Relaxed structures from a DFT study of Ag at the coincidence interface of Cu(111) with Si-terminated 3C-SiC(111)

They can include metastable forms and reference structures, such as a clean host or a free molecule. Learned potentials proposed many of the starting structures, and made any amorphous part.

A periodic cell (C36Cu91Si36), relaxed in r2SCAN with the first 31 atoms held:
163
Lattice="8.8487 2.1895 0 -6.3205 6.5684 0 0 0 24.6907" pbc="T T T"
Si -6.311 6.565 21.035
Si -2.102 2.193 21.056
Si 0.854 2.906 21.062
Si 3.801 3.646 21.059
Si -4.214 4.379 21.062
Si -1.255 5.106 21.078
Si 1.691 5.828 21.056
Si -3.354 7.295 21.056
Si -0.404 8.031 21.062
C 4.23 1.941 21.624
C 2.111 4.128 21.624
C 5.064 4.869 21.624
C 1.278 1.195 21.674
C 7.186 2.686 21.674
C -0.829 3.401 21.689
C -2.945 5.589 21.689
C 0.008 6.327 21.689
C 2.941 7.057 21.674
Cu 1.317 2.078 23.549
Cu -1.25 2.238 23.498
Cu 6.401 2.279 23.549
Cu -0.014 4.308 23.487
Cu -2.566 4.429 23.487
Cu -3.741 6.535 23.498
Cu 1.226 6.544 23.498
Cu -6.311 6.565 23.499
Cu -1.185 6.579 23.487
Cu 3.686 6.581 23.549
Cu 3.895 2.175 23.578
Cu 2.481 4.3 23.578
Cu 5.029 4.463 23.578
Cu -0.006 1.452 0.902
Cu 2.558 1.458 0.91
Cu 5.1 1.456 0.904
Cu -1.278 3.65 0.878
Cu 1.257 3.618 0.904
Cu 3.803 3.647 0.92
Cu 6.321 3.663 0.911
Cu 0.019 5.813 0.878
Cu 2.53 5.82 0.91
Cu -5.042 5.854 0.902
Cu -2.502 5.855 0.878
Cu 5.051 5.866 0.904
Cu 1.288 8.014 0.902
Cu 1.281 0.731 2.967
Cu -2.521 2.926 2.965
Cu 0.003 2.914 2.963
Cu 2.543 2.913 2.976
Cu 5.077 2.917 2.975
Cu 7.598 2.917 2.967
Cu -3.774 5.12 2.962
Cu -1.248 5.106 2.953
Cu 1.277 5.096 2.965
Cu 3.806 5.111 2.976
Cu -2.5 7.298 2.964
Cu 0.026 7.287 2.962
Cu 2.547 7.296 2.967
Cu -1.255 2.191 5.028
Cu 1.28 2.186 5.028
Cu 3.818 2.187 5.03
Cu 6.343 2.184 5.027
Cu -2.509 4.382 5.032
Cu 0.016 4.372 5.033
Cu 2.547 4.368 5.031
Cu 5.071 4.379 5.031
Cu -6.3 6.566 5.021
Cu -3.763 6.573 5.025
Cu -1.236 6.564 5.032
Cu 1.288 6.555 5.027
Cu 3.815 6.568 5.026
Cu 0.015 1.456 7.07
Cu 2.562 1.463 7.088
Cu 5.09 1.461 7.099
Cu -1.249 3.648 7.104
Cu 1.289 3.634 7.1
Cu 3.817 3.643 7.108
Cu 6.333 3.649 7.089
Cu -5.026 5.84 7.068
Cu -2.496 5.842 7.102
Cu 0.029 5.825 7.102
Cu 2.556 5.82 7.086
Cu 5.073 5.838 7.1
Cu 1.292 8.015 7.069
Cu 1.295 0.738 9.108
Cu 0.01 2.903 9.148
Cu 7.6 2.908 9.109
Cu -3.76 5.127 9.145
Cu 0.049 7.281 9.146
Cu 2.57 7.284 9.107
Cu -2.526 2.927 9.165
Cu 2.567 2.909 9.182
Cu 5.085 2.924 9.182
Cu -1.233 5.104 9.184
Cu 1.297 5.073 9.163
Cu 3.815 5.098 9.18
Cu -2.473 7.311 9.164
Cu -6.292 6.564 11.116
Cu 6.348 2.12 11.212
Cu -1.296 2.15 11.189
Cu 1.241 2.218 11.213
Cu 1.358 6.525 11.183
Cu -3.762 6.638 11.184
Cu 3.882 6.594 11.206
Cu -2.496 4.405 11.272
Cu 0.01 4.359 11.275
Cu 2.571 4.38 11.345
Cu -1.208 6.551 11.273
Cu 3.814 2.189 11.353
Cu 5.09 4.366 11.35
Si 2.946 0.736 13.447
Si 0.84 2.938 13.448
Si -4.182 4.378 13.449
Si 6.751 4.362 13.447
Si -1.255 5.106 13.43
Si 1.707 5.842 13.446
Si -6.312 6.566 13.441
Si -0.424 8.005 13.449
Si 3.802 3.648 13.467
C 1.264 1.226 14.101
C 4.218 1.941 14.111
C 7.167 2.66 14.102
C -0.845 3.405 14.109
C 2.115 4.139 14.111
C 5.071 4.862 14.111
C -2.934 5.603 14.109
C 0.014 6.313 14.109
C 2.973 7.055 14.101
Si 1.269 1.219 15.997
Si 4.22 1.944 16.011
Si 7.169 2.668 15.998
Si -0.838 3.404 16.005
Si 2.117 4.136 16.011
Si 5.067 4.861 16.011
Si -2.939 5.597 16.005
Si 0.011 6.319 16.005
Si 2.965 7.054 15.997
C -0.417 1.699 16.625
C 2.534 2.431 16.632
C 5.488 3.158 16.632
C -2.521 3.894 16.635
C 0.429 4.617 16.636
C 3.382 5.352 16.632
C -4.625 6.085 16.624
C -1.673 6.809 16.636
C 1.276 7.536 16.625
Si -0.414 1.7 18.519
Si 2.537 2.429 18.53
Si 5.487 3.161 18.53
Si -2.522 3.893 18.535
Si 0.429 4.616 18.535
Si 3.379 5.35 18.53
Si -4.625 6.081 18.519
Si -1.673 6.81 18.535
Si 1.274 7.537 18.519
C 3.801 3.646 19.145
C -6.312 6.566 19.141
C -2.093 2.189 19.151
C 0.848 2.909 19.153
C -4.21 4.383 19.153
C -1.255 5.106 19.168
C 1.69 5.839 19.151
C -3.362 7.29 19.151
C -0.404 8.026 19.153

A slab (AgC36Cu91Si36, net moment 5.6 μB), relaxed in r2SCAN with the first 31 atoms held:
164
Lattice="8.8487 2.1895 0 -6.3205 6.5684 0 0 0 35.41" pbc="T T F"
Si -2.102 2.193 14.074
Si 0.854 2.906 14.081
Si 3.801 3.646 14.077
Si -4.214 4.379 14.081
Si -1.255 5.105 14.096
Si 1.691 5.828 14.074
Si -6.311 6.565 14.053
Si -3.354 7.295 14.074
Si -0.404 8.031 14.081
C 4.23 1.941 14.643
C 2.111 4.127 14.643
C 5.064 4.869 14.643
C 1.278 1.195 14.693
C 7.186 2.686 14.693
C -0.829 3.401 14.708
C -2.944 5.589 14.708
C 0.008 6.327 14.708
C 2.941 7.057 14.693
Cu -1.25 2.238 16.516
Cu -0.014 4.308 16.505
Cu -2.566 4.429 16.505
Cu -3.741 6.535 16.516
Cu 1.226 6.544 16.516
Cu -6.311 6.565 16.517
Cu -1.185 6.579 16.505
Cu 1.317 2.078 16.568
Cu 3.895 2.175 16.596
Cu 6.401 2.278 16.568
Cu 2.481 4.3 16.596
Cu 5.029 4.463 16.596
Cu 3.686 6.581 16.568
Ag 1.259 7.527 4.49
Si 0.844 2.919 6.487
Si 3.807 3.651 6.484
Si 6.752 4.362 6.533
Si -1.245 5.115 6.531
Si 1.679 5.884 6.473
Si 4.631 6.567 6.535
Si -3.359 7.288 6.485
Si -0.364 8.007 6.474
Si 2.499 8.719 6.47
C 1.259 1.199 7.058
C 4.242 1.937 7.065
C -0.835 3.402 7.112
C 2.111 4.152 7.065
C 5.065 4.863 7.12
C -2.941 5.592 7.112
C 7.171 2.676 7.161
C 0.005 6.317 7.169
C 2.961 7.05 7.162
Si 1.268 1.208 8.993
Si 4.232 1.941 8.998
Si 7.172 2.672 9.039
Si -0.833 3.402 9.026
Si 2.114 4.14 8.998
Si 5.064 4.861 9.029
Si -2.94 5.595 9.027
Si 0.009 6.32 9.045
Si 2.958 7.051 9.039
C -0.407 1.7 9.64
C 2.537 2.428 9.605
C 5.484 3.158 9.646
C -2.519 3.891 9.647
C 3.377 5.346 9.646
C -4.625 6.084 9.64
C 0.433 4.614 9.65
C -1.679 6.812 9.651
C 1.273 7.538 9.661
Si -0.408 1.701 11.539
Si 2.538 2.428 11.531
Si 5.484 3.159 11.548
Si 3.376 5.346 11.548
Si -4.625 6.082 11.539
Si 1.272 7.538 11.548
Si -2.521 3.892 11.553
Si 0.432 4.614 11.553
Si -1.675 6.812 11.553
C -2.092 2.187 12.162
C 0.853 2.908 12.165
C 3.799 3.643 12.156
C -4.21 4.381 12.165
C -1.254 5.106 12.181
C 1.69 5.838 12.169
C -6.31 6.566 12.159
C -3.364 7.293 12.163
C -0.407 8.027 12.171
Cu -0.008 1.45 18.612
Cu 2.555 1.457 18.62
Cu 5.098 1.454 18.613
Cu -1.278 3.649 18.587
Cu 1.257 3.617 18.613
Cu 3.802 3.644 18.629
Cu 6.32 3.659 18.621
Cu 0.019 5.813 18.586
Cu 2.531 5.817 18.621
Cu -5.043 5.852 18.612
Cu -2.505 5.853 18.586
Cu 5.051 5.863 18.613
Cu 1.288 8.011 18.612
Cu 1.27 0.724 20.68
Cu -2.525 2.917 20.675
Cu -0.003 2.907 20.672
Cu 2.533 2.909 20.686
Cu 5.068 2.908 20.688
Cu 7.592 2.908 20.681
Cu -3.783 5.112 20.673
Cu -1.257 5.101 20.66
Cu 1.269 5.093 20.674
Cu 3.801 5.103 20.688
Cu -2.513 7.291 20.674
Cu 0.017 7.282 20.672
Cu 2.54 7.289 20.681
Cu -1.264 2.177 22.739
Cu 1.263 2.176 22.741
Cu 3.797 2.176 22.74
Cu 6.327 2.173 22.741
Cu -2.524 4.369 22.735
Cu 0 4.365 22.735
Cu 2.53 4.367 22.74
Cu 5.061 4.367 22.74
Cu -3.786 6.558 22.739
Cu -1.257 6.554 22.735
Cu 1.269 6.552 22.739
Cu 3.799 6.559 22.741
Cu 2.533 8.744 22.744
Cu -0.002 1.448 24.804
Cu 2.528 1.448 24.803
Cu 5.057 1.447 24.805
Cu -1.265 3.637 24.802
Cu 1.264 3.637 24.804
Cu 3.792 3.637 24.803
Cu 6.32 3.636 24.804
Cu -5.054 5.828 24.805
Cu -2.526 5.827 24.803
Cu 0.001 5.825 24.804
Cu 2.529 5.827 24.805
Cu 5.057 5.827 24.804
Cu 1.265 8.014 24.806
Cu 1.259 0.712 26.86
Cu -2.532 2.9 26.861
Cu -0.005 2.901 26.86
Cu 2.525 2.9 26.861
Cu 5.052 2.9 26.861
Cu 7.58 2.899 26.861
Cu -3.794 5.09 26.86
Cu -1.267 5.089 26.861
Cu 1.262 5.089 26.862
Cu 3.79 5.09 26.861
Cu -2.532 7.279 26.861
Cu -0.004 7.277 26.862
Cu 2.527 7.279 26.861
Cu -1.268 2.168 28.902
Cu 1.26 2.17 28.902
Cu 3.788 2.169 28.903
Cu 6.316 2.168 28.903
Cu -2.531 4.358 28.903
Cu -0.003 4.359 28.903
Cu 2.526 4.359 28.904
Cu 5.053 4.357 28.904
Cu -3.797 6.548 28.901
Cu -1.268 6.547 28.904
Cu 1.262 6.548 28.903
Cu 3.79 6.547 28.903
Cu 2.524 8.737 28.902

A slab (AgC36Cu91Si36, net moment 7.5 μB), relaxed in r2SCAN with the first 31 atoms held:
164
Lattice="8.8487 2.1895 0 -6.3205 6.5684 0 0 0 35.41" pbc="T T F"
Si -2.102 2.193 14.074
Si 0.854 2.906 14.081
Si 3.801 3.646 14.077
Si -4.214 4.379 14.081
Si -1.255 5.105 14.096
Si 1.691 5.828 14.074
Si -6.311 6.565 14.053
Si -3.354 7.295 14.074
Si -0.404 8.031 14.081
C 4.23 1.941 14.643
C 2.111 4.127 14.643
C 5.064 4.869 14.643
C 1.278 1.195 14.693
C 7.186 2.686 14.693
C -0.829 3.401 14.708
C -2.944 5.589 14.708
C 0.008 6.327 14.708
C 2.941 7.057 14.693
Cu -1.25 2.238 16.516
Cu -0.014 4.308 16.505
Cu -2.566 4.429 16.505
Cu -3.741 6.535 16.516
Cu 1.226 6.544 16.516
Cu -6.311 6.565 16.517
Cu -1.185 6.579 16.505
Cu 1.317 2.078 16.568
Cu 3.895 2.175 16.596
Cu 6.401 2.278 16.568
Cu 2.481 4.3 16.596
Cu 5.029 4.463 16.596
Cu 3.686 6.581 16.568
Ag 2.107 4.136 4.493
Si -2.099 2.188 6.499
Si 0.899 2.964 6.501
Si 3.736 3.664 6.506
Si -4.203 4.376 6.485
Si -1.256 5.106 6.484
Si 1.709 5.768 6.5
Si -6.311 6.565 6.498
Si -3.361 7.294 6.484
Si -0.414 8.023 6.499
C 1.273 1.226 7.083
C 4.216 1.954 7.09
C 7.171 2.673 7.098
C -0.822 3.403 7.089
C 5.054 4.856 7.09
C -2.94 5.592 7.102
C 0.02 6.314 7.089
C 2.952 7.04 7.083
C 2.115 4.132 7.29
Si 1.276 1.219 9.007
Si 4.218 1.946 9.014
Si 7.172 2.673 9.011
Si -0.829 3.405 9.012
Si 5.059 4.862 9.014
Si -2.94 5.593 9.009
Si 0.013 6.315 9.012
Si 2.957 7.045 9.007
Si 2.115 4.132 9.11
C -0.412 1.7 9.628
C 5.487 3.16 9.633
C -2.519 3.889 9.631
C -4.628 6.079 9.621
C -1.674 6.809 9.631
C 1.274 7.537 9.628
C 2.54 2.414 9.67
C 0.416 4.622 9.675
C 3.388 5.36 9.67
Si -0.411 1.701 11.534
Si 5.486 3.161 11.542
Si -2.521 3.892 11.546
Si -4.625 6.078 11.531
Si -1.673 6.808 11.546
Si 1.272 7.537 11.534
Si 2.54 2.419 11.559
Si 0.421 4.618 11.564
Si 3.384 5.355 11.559
C -2.092 2.188 12.159
C 0.849 2.908 12.17
C 3.802 3.646 12.16
C -4.205 4.385 12.17
C -1.261 5.107 12.185
C 1.69 5.84 12.167
C -6.311 6.565 12.151
C -3.361 7.283 12.167
C -0.406 8.026 12.162
Cu -0.008 1.45 18.612
Cu 2.555 1.457 18.62
Cu 5.098 1.454 18.613
Cu -1.278 3.648 18.587
Cu 1.256 3.617 18.613
Cu 3.802 3.644 18.629
Cu 6.32 3.659 18.621
Cu 0.018 5.812 18.587
Cu 2.531 5.817 18.621
Cu -5.043 5.852 18.612
Cu -2.505 5.853 18.586
Cu 5.051 5.863 18.614
Cu 1.287 8.011 18.612
Cu 1.27 0.724 20.68
Cu -2.525 2.917 20.675
Cu -0.004 2.907 20.672
Cu 2.533 2.909 20.686
Cu 5.068 2.908 20.688
Cu 7.591 2.908 20.681
Cu -3.783 5.112 20.673
Cu -1.257 5.101 20.66
Cu 1.268 5.093 20.674
Cu 3.801 5.103 20.688
Cu -2.513 7.291 20.674
Cu 0.017 7.282 20.672
Cu 2.539 7.289 20.681
Cu -1.264 2.176 22.739
Cu 1.263 2.176 22.741
Cu 3.796 2.176 22.74
Cu 6.327 2.173 22.741
Cu -2.524 4.369 22.735
Cu -0.001 4.364 22.735
Cu 2.53 4.367 22.74
Cu 5.061 4.367 22.74
Cu -3.786 6.558 22.739
Cu -1.258 6.554 22.735
Cu 1.269 6.552 22.739
Cu 3.798 6.559 22.741
Cu 2.532 8.744 22.744
Cu -0.002 1.448 24.804
Cu 2.527 1.448 24.803
Cu 5.056 1.447 24.805
Cu -1.266 3.637 24.802
Cu 1.263 3.637 24.804
Cu 3.792 3.637 24.803
Cu 6.319 3.635 24.804
Cu -5.055 5.828 24.805
Cu -2.527 5.827 24.803
Cu 0 5.825 24.804
Cu 2.529 5.827 24.805
Cu 5.056 5.827 24.803
Cu 1.264 8.014 24.806
Cu 1.259 0.712 26.86
Cu -2.532 2.9 26.861
Cu -0.005 2.901 26.86
Cu 2.525 2.9 26.861
Cu 5.052 2.9 26.861
Cu 7.579 2.899 26.861
Cu -3.795 5.09 26.86
Cu -1.268 5.089 26.861
Cu 1.261 5.089 26.862
Cu 3.789 5.089 26.861
Cu -2.532 7.278 26.861
Cu -0.004 7.277 26.862
Cu 2.527 7.279 26.861
Cu -1.268 2.168 28.902
Cu 1.26 2.17 28.902
Cu 3.788 2.168 28.903
Cu 6.316 2.167 28.903
Cu -2.532 4.358 28.903
Cu -0.003 4.359 28.903
Cu 2.525 4.359 28.904
Cu 5.053 4.357 28.904
Cu -3.797 6.548 28.901
Cu -1.268 6.547 28.904
Cu 1.261 6.548 28.904
Cu 3.789 6.547 28.903
Cu 2.523 8.737 28.902

A slab (AgC36Cu90Si36, net moment 6.5 μB), relaxed in r2SCAN with the first 31 atoms held:
163
Lattice="8.8487 2.1895 0 -6.3205 6.5684 0 0 0 35.41" pbc="T T F"
Si -2.102 2.193 14.074
Si 0.854 2.906 14.081
Si 3.801 3.646 14.077
Si -4.214 4.379 14.081
Si -1.255 5.105 14.096
Si 1.691 5.828 14.074
Si -6.311 6.565 14.053
Si -3.354 7.295 14.074
Si -0.404 8.031 14.081
C 4.23 1.941 14.643
C 2.111 4.127 14.643
C 5.064 4.869 14.643
C 1.278 1.195 14.693
C 7.186 2.686 14.693
C -0.829 3.401 14.708
C -2.944 5.589 14.708
C 0.008 6.327 14.708
C 2.941 7.057 14.693
Cu -1.25 2.238 16.516
Cu -0.014 4.308 16.505
Cu -2.566 4.429 16.505
Cu -3.741 6.535 16.516
Cu 1.226 6.544 16.516
Cu -6.311 6.565 16.517
Cu -1.185 6.579 16.505
Cu 1.317 2.078 16.568
Cu 3.895 2.175 16.596
Cu 6.401 2.278 16.568
Cu 2.481 4.3 16.596
Cu 5.029 4.463 16.596
Cu 3.686 6.581 16.568
Si -2.098 2.188 6.506
Si 0.852 2.918 6.506
Si 3.802 3.646 6.503
Si -4.202 4.375 6.506
Si -1.254 5.105 6.501
Si 1.694 5.833 6.506
Si -6.311 6.565 6.502
Si -3.359 7.295 6.505
Si -0.413 8.023 6.505
C 1.274 1.213 7.11
C 4.224 1.943 7.118
C 7.172 2.673 7.11
C -0.834 3.403 7.114
C 2.116 4.132 7.118
C 5.066 4.862 7.118
C -2.939 5.592 7.114
C 0.009 6.321 7.114
C 2.959 7.051 7.11
Si 1.274 1.213 9.018
Si 4.224 1.943 9.024
Si 7.172 2.673 9.018
Si -0.834 3.403 9.023
Si 2.116 4.132 9.024
Si 5.065 4.863 9.024
Si -2.939 5.593 9.023
Si 0.009 6.32 9.023
Si 2.959 7.051 9.018
C -0.412 1.699 9.637
C 2.537 2.427 9.643
C 5.489 3.159 9.643
C -2.519 3.891 9.647
C 0.429 4.618 9.647
C 3.379 5.35 9.643
C -4.626 6.079 9.636
C -1.674 6.807 9.647
C 1.274 7.538 9.637
Si -0.412 1.7 11.539
Si 2.538 2.428 11.547
Si 5.488 3.161 11.547
Si 3.378 5.349 11.547
Si -4.625 6.078 11.538
Si 1.272 7.538 11.539
Si -2.52 3.892 11.553
Si 0.429 4.616 11.553
Si -1.673 6.808 11.553
C -2.092 2.188 12.164
C 0.85 2.909 12.167
C 3.801 3.646 12.157
C -4.209 4.381 12.167
C -1.255 5.105 12.182
C 1.69 5.839 12.164
C -6.311 6.565 12.155
C -3.363 7.289 12.164
C -0.405 8.026 12.167
Cu -0.008 1.449 18.613
Cu 2.554 1.456 18.62
Cu 5.098 1.452 18.613
Cu -1.278 3.647 18.587
Cu 1.256 3.616 18.613
Cu 3.801 3.643 18.629
Cu 6.319 3.658 18.621
Cu 0.018 5.811 18.586
Cu 2.53 5.816 18.62
Cu -5.043 5.851 18.612
Cu -2.505 5.852 18.586
Cu 5.051 5.862 18.614
Cu 1.287 8.01 18.612
Cu 1.269 0.722 20.681
Cu -2.526 2.913 20.676
Cu -0.004 2.904 20.673
Cu 2.531 2.906 20.688
Cu 5.066 2.905 20.687
Cu 7.591 2.905 20.68
Cu -3.783 5.11 20.674
Cu -1.257 5.098 20.659
Cu 1.268 5.09 20.674
Cu 3.799 5.101 20.688
Cu -2.514 7.288 20.674
Cu 0.016 7.28 20.671
Cu 2.539 7.288 20.68
Cu -1.264 2.172 22.74
Cu 1.262 2.173 22.747
Cu 3.793 2.171 22.741
Cu 6.325 2.169 22.738
Cu -2.524 4.365 22.733
Cu 0 4.36 22.737
Cu 2.528 4.362 22.741
Cu 5.058 4.362 22.738
Cu -1.258 6.55 22.732
Cu 1.268 6.549 22.736
Cu -3.788 6.556 22.74
Cu 3.797 6.557 22.739
Cu 2.531 8.743 22.746
Cu -0.002 1.444 24.815
Cu 2.524 1.444 24.814
Cu 5.054 1.44 24.801
Cu -1.264 3.631 24.803
Cu 1.262 3.63 24.814
Cu 3.788 3.629 24.803
Cu 6.318 3.629 24.799
Cu -5.057 5.826 24.805
Cu -2.528 5.823 24.798
Cu 0 5.821 24.801
Cu 2.526 5.822 24.799
Cu 5.055 5.822 24.794
Cu 1.262 8.01 24.803
Cu -2.536 2.894 26.848
Cu -3.796 5.083 26.847
Cu 3.788 5.085 26.849
Cu 1.257 0.705 26.881
Cu -0.008 2.895 26.881
Cu 2.523 2.895 26.881
Cu 5.054 2.895 26.853
Cu 7.58 2.892 26.861
Cu -1.272 5.086 26.853
Cu 1.258 5.08 26.862
Cu -2.535 7.275 26.861
Cu -0.006 7.271 26.857
Cu 2.523 7.269 26.853
Cu -1.331 2.156 28.904
Cu 3.843 2.164 28.907
Cu 6.318 2.156 28.903
Cu -2.534 4.342 28.896
Cu -0.036 4.401 28.907
Cu 2.547 4.404 28.906
Cu 5.043 4.356 28.897
Cu -3.765 6.492 28.903
Cu -1.269 6.548 28.903
Cu 1.252 6.538 28.902
Cu 3.795 6.545 28.896
Cu 2.494 8.678 28.905
Ag 1.256 2.16 29.21

A slab (AgC36Cu90Si36, net moment 6.5 μB), relaxed in r2SCAN with the first 31 atoms held:
163
Lattice="8.8487 2.1895 0 -6.3205 6.5684 0 0 0 35.41" pbc="T T F"
Si -2.102 2.193 14.074
Si 0.854 2.906 14.081
Si 3.801 3.646 14.077
Si -4.214 4.379 14.081
Si -1.255 5.105 14.096
Si 1.691 5.828 14.074
Si -6.311 6.565 14.053
Si -3.354 7.295 14.074
Si -0.404 8.031 14.081
C 4.23 1.941 14.643
C 2.111 4.127 14.643
C 5.064 4.869 14.643
C 1.278 1.195 14.693
C 7.186 2.686 14.693
C -0.829 3.401 14.708
C -2.944 5.589 14.708
C 0.008 6.327 14.708
C 2.941 7.057 14.693
Cu -1.25 2.238 16.516
Cu -0.014 4.308 16.505
Cu -2.566 4.429 16.505
Cu -3.741 6.535 16.516
Cu 1.226 6.544 16.516
Cu -6.311 6.565 16.517
Cu -1.185 6.579 16.505
Cu 1.317 2.078 16.568
Cu 3.895 2.175 16.596
Cu 6.401 2.278 16.568
Cu 2.481 4.3 16.596
Cu 5.029 4.463 16.596
Cu 3.686 6.581 16.568
Si -2.099 2.188 6.505
Si 0.852 2.918 6.506
Si 3.802 3.646 6.503
Si -4.202 4.375 6.506
Si -1.255 5.106 6.501
Si 1.694 5.833 6.505
Si -6.311 6.565 6.502
Si -3.359 7.295 6.505
Si -0.414 8.023 6.505
C 1.274 1.213 7.109
C 4.223 1.943 7.118
C 7.172 2.673 7.11
C -0.834 3.403 7.114
C 2.116 4.132 7.118
C 5.065 4.862 7.118
C -2.939 5.592 7.114
C 0.009 6.321 7.114
C 2.959 7.051 7.109
Si 1.274 1.214 9.018
Si 4.224 1.943 9.024
Si 7.172 2.673 9.018
Si -0.835 3.403 9.023
Si 2.116 4.132 9.024
Si 5.065 4.863 9.024
Si -2.939 5.593 9.023
Si 0.009 6.32 9.023
Si 2.959 7.051 9.018
C -0.412 1.699 9.636
C 2.537 2.427 9.643
C 5.489 3.159 9.643
C -2.519 3.891 9.647
C 0.429 4.618 9.647
C 3.379 5.35 9.643
C -4.626 6.079 9.636
C -1.675 6.807 9.647
C 1.274 7.538 9.636
Si -0.412 1.7 11.539
Si 2.538 2.428 11.547
Si 5.488 3.161 11.547
Si 3.378 5.349 11.547
Si -4.625 6.078 11.538
Si 1.272 7.538 11.539
Si -2.521 3.892 11.553
Si 0.429 4.616 11.553
Si -1.673 6.808 11.553
C -2.092 2.188 12.164
C 0.85 2.909 12.166
C 3.801 3.646 12.157
C -4.209 4.381 12.167
C -1.255 5.105 12.182
C 1.69 5.839 12.164
C -6.311 6.565 12.155
C -3.363 7.289 12.164
C -0.405 8.026 12.167
Cu -0.009 1.45 18.613
Cu 2.554 1.457 18.619
Cu 5.098 1.453 18.614
Cu -1.278 3.649 18.586
Cu 1.256 3.618 18.612
Cu 3.802 3.644 18.628
Cu 6.32 3.659 18.621
Cu 0.018 5.814 18.587
Cu 2.531 5.817 18.621
Cu -5.045 5.852 18.612
Cu -2.506 5.853 18.585
Cu 5.051 5.862 18.613
Cu 1.287 8.011 18.615
Cu 1.267 0.723 20.678
Cu -2.523 2.917 20.674
Cu -0.005 2.909 20.67
Cu 2.531 2.909 20.683
Cu 5.069 2.907 20.687
Cu 7.591 2.908 20.686
Cu -3.786 5.109 20.671
Cu -1.26 5.104 20.658
Cu 1.267 5.096 20.673
Cu 3.801 5.103 20.686
Cu -2.516 7.29 20.672
Cu 0.016 7.283 20.678
Cu 2.538 7.289 20.686
Cu -1.26 2.178 22.744
Cu 1.259 2.177 22.734
Cu 3.796 2.176 22.733
Cu 6.326 2.174 22.75
Cu -2.526 4.37 22.733
Cu -0.009 4.373 22.727
Cu 2.529 4.369 22.733
Cu 5.069 4.37 22.733
Cu -3.791 6.55 22.73
Cu -1.263 6.56 22.74
Cu 1.267 6.553 22.748
Cu 3.794 6.554 22.745
Cu 2.53 8.744 22.753
Cu 0.003 1.449 24.819
Cu 2.525 1.417 24.769
Cu 5.05 1.454 24.82
Cu -1.272 3.64 24.804
Cu 6.329 3.638 24.811
Cu 1.234 3.654 24.77
Cu 3.816 3.653 24.771
Cu -5.061 5.817 24.812
Cu -2.529 5.823 24.805
Cu -0.01 5.836 24.811
Cu 2.523 5.821 24.819
Cu 5.058 5.83 24.806
Cu 1.262 8.015 24.82
Cu 1.23 0.664 26.886
Cu -2.542 2.903 26.874
Cu -0.063 2.895 26.884
Ag 2.52 2.899 26.904
Cu 5.103 2.901 26.887
Cu 7.581 2.894 26.883
Cu -3.791 5.095 26.873
Cu -1.269 5.081 26.874
Cu 1.231 5.135 26.887
Cu 3.809 5.14 26.884
Cu -2.502 7.233 26.884
Cu -0.005 7.284 26.884
Cu 2.517 7.278 26.883
Cu -1.287 2.164 28.934
Cu 6.319 2.164 28.943
Cu -2.534 4.358 28.918
Cu -0.001 4.35 28.929
Cu 5.04 4.358 28.93
Cu -1.259 6.535 28.935
Cu -3.795 6.556 28.927
Cu 1.258 6.554 28.942
Cu 3.791 6.563 28.934
Cu 2.515 8.734 28.941
Cu 1.219 2.148 29.016
Cu 3.822 2.147 29.016
Cu 2.523 4.402 29.016
